Relaxed structures: Fm-3m CaTe(100) on I41/a BaAu2O4(112)

6 cells of CaTe(100) on 2 of BaAu2O4(112), with [011] along [1-10]; the film is strained by +1.7% and +1.0% in the plane and −0.3% along its normal. The learned potential PET-MAD placed the film on the substrate, for up to three pairs of terminations. DFT then relaxed up to 6 Å on each side of the interface, with the rest of the substrate held and the rest of the film rigid, and the same atoms of each slab alone.

The interface (48 Au, 24 Ba, 36 Ca, 96 O and 36 Te atoms), relaxed in r2SCAN+rVV10:
240
Lattice="0 9.0873 0 -13.7235 0 0 0 0 51.2" pbc="T T F"
O -13.669 6.757 6.549
O -6.807 6.757 6.549
Au -12.075 5.747 7.126
Au -5.214 5.747 7.126
O -7.552 2.382 7.347
O -0.69 2.382 7.347
O -11.758 8.831 7.291
O -4.896 8.831 7.291
Au -13.545 8.186 7.953
Au -6.683 8.186 7.953
O -8.7 2.078 8.069
O -1.838 2.078 8.069
Ba -11.78 2.261 8.07
Ba -4.918 2.261 8.07
Ba -8.217 4.827 8.103
Ba -1.356 4.827 8.103
Au -10.137 8.091 8.174
Au -3.276 8.091 8.174
O -10.776 4.792 8.341
O -3.915 4.792 8.341
O -8.322 7.433 8.809
O -1.46 7.433 8.809
O -13.398 0.555 9.345
O -6.537 0.555 9.345
O -12.964 3.973 9.846
O -6.102 3.973 9.846
Au -8.346 1.225 9.877
Au -1.485 1.225 9.877
Au -11.763 5.579 9.957
Au -4.901 5.579 9.957
O -10.693 7.257 10.017
O -3.831 7.257 10.017
O -10.227 1.804 10.363
O -3.365 1.804 10.363
O -8.605 4.174 10.845
O -1.743 4.174 10.845
O -12.756 6.395 11.493
O -5.894 6.395 11.493
Ba -12.012 0.013 11.569
Ba -5.151 0.013 11.569
Au -10.323 3.416 11.559
Au -6.902 3.396 11.58
Au -3.461 3.416 11.559
Au -0.04 3.396 11.58
Ba -8.566 6.835 11.577
Ba -1.704 6.835 11.577
O -7.913 0.387 11.676
O -1.051 0.387 11.676
O -12.033 2.657 12.317
O -5.171 2.657 12.317
O -10.426 5.09 12.686
O -3.564 5.09 12.686
Au -8.815 1.136 13.292
Au -1.953 1.136 13.292
O -7.715 2.818 13.322
O -0.853 2.818 13.322
Au -12.246 5.68 13.292
Au -5.384 5.68 13.292
O -9.915 8.541 13.263
O -3.054 8.541 13.263
O -7.204 6.269 13.899
O -0.342 6.269 13.899
O -12.459 8.702 14.268
O -5.597 8.702 14.268
O -9.748 1.886 14.903
O -2.886 1.886 14.903
Ba -12.457 2.272 14.995
Ba -5.595 2.272 14.995
Ba -9.026 4.544 14.995
Ba -2.164 4.544 14.995
Au -10.741 7.951 14.995
Au -7.311 7.951 14.995
Au -3.88 7.951 14.995
Au -0.449 7.951 14.995
O -11.735 4.929 15.086
O -4.874 4.929 15.086
O -9.024 7.201 15.722
O -2.162 7.201 15.722
O -7.417 0.546 16.09
O -0.555 0.546 16.09
Au -9.237 1.136 16.697
Au -2.375 1.136 16.697
O -6.907 3.997 16.668
O -0.045 3.997 16.668
Au -12.668 5.68 16.697
Au -5.806 5.68 16.697
O -11.568 7.362 16.726
O -4.706 7.362 16.726
O -11.057 1.726 17.304
O -4.195 1.726 17.304
O -9.45 4.158 17.672
O -2.588 4.158 17.672
O -13.601 6.43 18.308
O -6.739 6.43 18.308
Ba -12.879 0 18.4
Ba -6.017 0 18.4
Au -11.164 3.408 18.4
Au -7.733 3.408 18.4
Au -4.302 3.408 18.4
Au -0.871 3.408 18.4
Ba -9.448 6.816 18.4
Ba -2.586 6.816 18.4
O -8.727 0.386 18.491
O -1.865 0.386 18.491
O -12.877 2.657 19.127
O -6.015 2.657 19.127
O -11.27 5.09 19.495
O -4.408 5.09 19.495
Au -9.659 1.136 20.102
Au -2.798 1.136 20.102
O -8.559 2.818 20.131
O -1.697 2.818 20.131
Au -13.09 5.68 20.102
Au -6.228 5.68 20.102
O -10.76 8.541 20.073
O -3.898 8.541 20.073
O -8.048 6.269 20.709
O -1.187 6.269 20.709
O -13.303 8.702 21.077
O -6.441 8.702 21.077
O -10.594 1.868 21.712
O -3.728 1.883 21.726
Ba -9.877 4.53 21.708
Ba -13.286 2.286 21.815
Ba -6.431 2.304 21.809
Ba -2.991 4.513 21.785
Au -11.591 7.942 21.787
Au -8.147 7.946 21.791
Au -1.296 7.95 21.789
Au -4.727 7.969 21.803
O -12.595 4.95 21.911
O -5.68 4.996 21.914
O -9.87 7.181 22.477
O -3.012 7.188 22.487
O -8.25 0.532 22.887
O -1.433 0.541 22.888
O -7.744 4.09 23.389
Au -10.102 1.028 23.47
Au -3.255 1.096 23.518
O -0.873 4.008 23.522
Au -13.55 5.69 23.531
Au -6.662 5.742 23.515
O -12.406 7.348 23.526
O -5.539 7.418 23.564
O -11.935 1.562 24.127
O -5.07 1.716 24.164
O -10.345 3.956 24.245
O -3.331 3.98 24.53
Au -8.657 3.222 25.042
Ba -10.258 6.62 25.061
Ba -3.395 6.69 25.062
Ba -0.019 8.965 25.102
O -9.634 0.182 25.224
Au -11.955 3.304 25.176
O -7.61 6.415 25.152
O -0.777 6.377 25.169
Ba -6.904 9.076 25.23
O -2.839 0.225 25.281
Au -1.635 3.256 25.297
Au -5.05 3.37 25.307
O -6.899 2.792 25.986
O -11.968 5.03 26.14
O -13.597 2.682 26.182
O -4.958 5.027 26.515
Au -9.89 1.561 26.737
Ca -7.168 4.989 26.806
Au -2.481 1.419 26.939
Ca -0.07 5.502 27.073
O -12.593 8.801 27.546
O -6.515 0.031 28.02
Te -10.798 8.305 28.224
Ca -13.009 1.734 28.329
Te -2.274 7.967 28.396
Te -10.307 3.47 28.527
Ca -4.27 5.431 28.609
Te -1.997 3.297 28.722
Ca -4.652 0.834 28.967
Te -7.023 7.369 28.966
Ca -8.231 1.145 29.076
Te -6.281 3.346 29.22
Te -13.184 1.027 31.723
Te -13.211 5.527 31.762
Ca -1.735 7.818 31.805
Ca -10.88 3.298 31.873
Te -8.672 5.581 31.937
Te -3.994 5.568 31.918
Ca -10.957 7.795 31.888
Te -4.085 0.939 31.996
Ca -1.76 3.246 31.963
Te -8.649 0.963 32.061
Ca -6.359 3.347 32.128
Ca -6.377 7.736 32.076
Ca -13.205 1 35.108
Ca -8.631 1 35.108
Ca -4.056 1 35.108
Te -10.918 3.272 35.108
Te -6.344 3.272 35.108
Te -1.769 3.272 35.108
Ca -13.205 5.544 35.108
Ca -8.631 5.544 35.108
Ca -4.056 5.544 35.108
Te -10.918 7.816 35.108
Te -6.344 7.816 35.108
Te -1.769 7.816 35.108
Te -13.205 1 38.28
Te -8.631 1 38.28
Te -4.056 1 38.28
Ca -10.918 3.272 38.28
Ca -6.344 3.272 38.28
Ca -1.769 3.272 38.28
Te -13.205 5.544 38.28
Te -8.631 5.544 38.28
Te -4.056 5.544 38.28
Ca -10.918 7.816 38.28
Ca -6.344 7.816 38.28
Ca -1.769 7.816 38.28
Te -10.915 3.275 41.422
Te -6.341 3.275 41.422
Te -1.766 3.275 41.422
Te -10.915 7.818 41.422
Te -6.341 7.818 41.422
Te -1.766 7.818 41.422
Ca -13.197 1.004 41.471
Ca -8.623 1.004 41.471
Ca -4.048 1.004 41.471
Ca -13.197 5.548 41.471
Ca -8.623 5.548 41.471
Ca -4.048 5.548 41.471
Ca -10.916 3.269 44.502
Ca -6.341 3.269 44.502
Ca -1.767 3.269 44.502
Ca -10.916 7.812 44.502
Ca -6.341 7.812 44.502
Ca -1.767 7.812 44.502
Te -13.206 0.995 44.659
Te -8.632 0.995 44.659
Te -4.057 0.995 44.659
Te -13.206 5.539 44.659
Te -8.632 5.539 44.659
Te -4.057 5.539 44.659

The strained slab of Fm-3m CaTe(100) alone (36 Ca and 36 Te atoms), relaxed in r2SCAN+rVV10:
72
Lattice="0 9.0873 0 -13.7235 0 0 0 0 30.24" pbc="T T F"
Te -10.942 3.255 7.156
Te -6.367 3.255 7.157
Te -1.793 3.255 7.156
Te -10.941 7.799 7.157
Te -6.367 7.798 7.157
Te -1.792 7.798 7.157
Ca -13.226 0.983 7.316
Ca -8.653 0.982 7.317
Ca -4.077 0.984 7.316
Ca -13.227 5.527 7.317
Ca -8.652 5.526 7.316
Ca -4.078 5.528 7.317
Ca -10.942 3.256 10.339
Ca -6.367 3.256 10.34
Ca -1.794 3.256 10.34
Ca -10.941 7.8 10.34
Ca -6.367 7.799 10.34
Ca -1.79 7.8 10.34
Te -13.231 0.983 10.392
Te -8.656 0.984 10.392
Te -4.081 0.984 10.393
Te -13.231 5.527 10.393
Te -8.656 5.527 10.393
Te -4.081 5.527 10.393
Ca -13.23 0.984 13.533
Ca -8.656 0.984 13.533
Ca -4.081 0.984 13.533
Te -10.943 3.256 13.533
Te -6.369 3.256 13.533
Te -1.794 3.256 13.533
Ca -13.23 5.528 13.533
Ca -8.656 5.528 13.533
Ca -4.081 5.528 13.533
Te -10.943 7.8 13.533
Te -6.369 7.8 13.533
Te -1.794 7.8 13.533
Te -13.23 0.984 16.705
Te -8.656 0.984 16.705
Te -4.081 0.984 16.705
Ca -10.943 3.256 16.705
Ca -6.369 3.256 16.705
Ca -1.794 3.256 16.705
Te -13.23 5.528 16.705
Te -8.656 5.528 16.705
Te -4.081 5.528 16.705
Ca -10.943 7.8 16.705
Ca -6.369 7.8 16.705
Ca -1.794 7.8 16.705
Te -10.94 3.258 19.846
Te -6.365 3.258 19.846
Te -1.791 3.258 19.846
Te -10.94 7.802 19.846
Te -6.365 7.802 19.846
Te -1.791 7.802 19.846
Ca -13.222 0.988 19.896
Ca -8.648 0.988 19.896
Ca -4.073 0.988 19.896
Ca -13.222 5.532 19.896
Ca -8.648 5.532 19.896
Ca -4.073 5.532 19.896
Ca -10.941 3.253 22.926
Ca -6.366 3.253 22.926
Ca -1.792 3.253 22.926
Ca -10.941 7.796 22.926
Ca -6.366 7.796 22.926
Ca -1.792 7.796 22.926
Te -13.231 0.979 23.084
Te -8.657 0.979 23.084
Te -4.082 0.979 23.084
Te -13.231 5.523 23.084
Te -8.657 5.523 23.084
Te -4.082 5.523 23.084
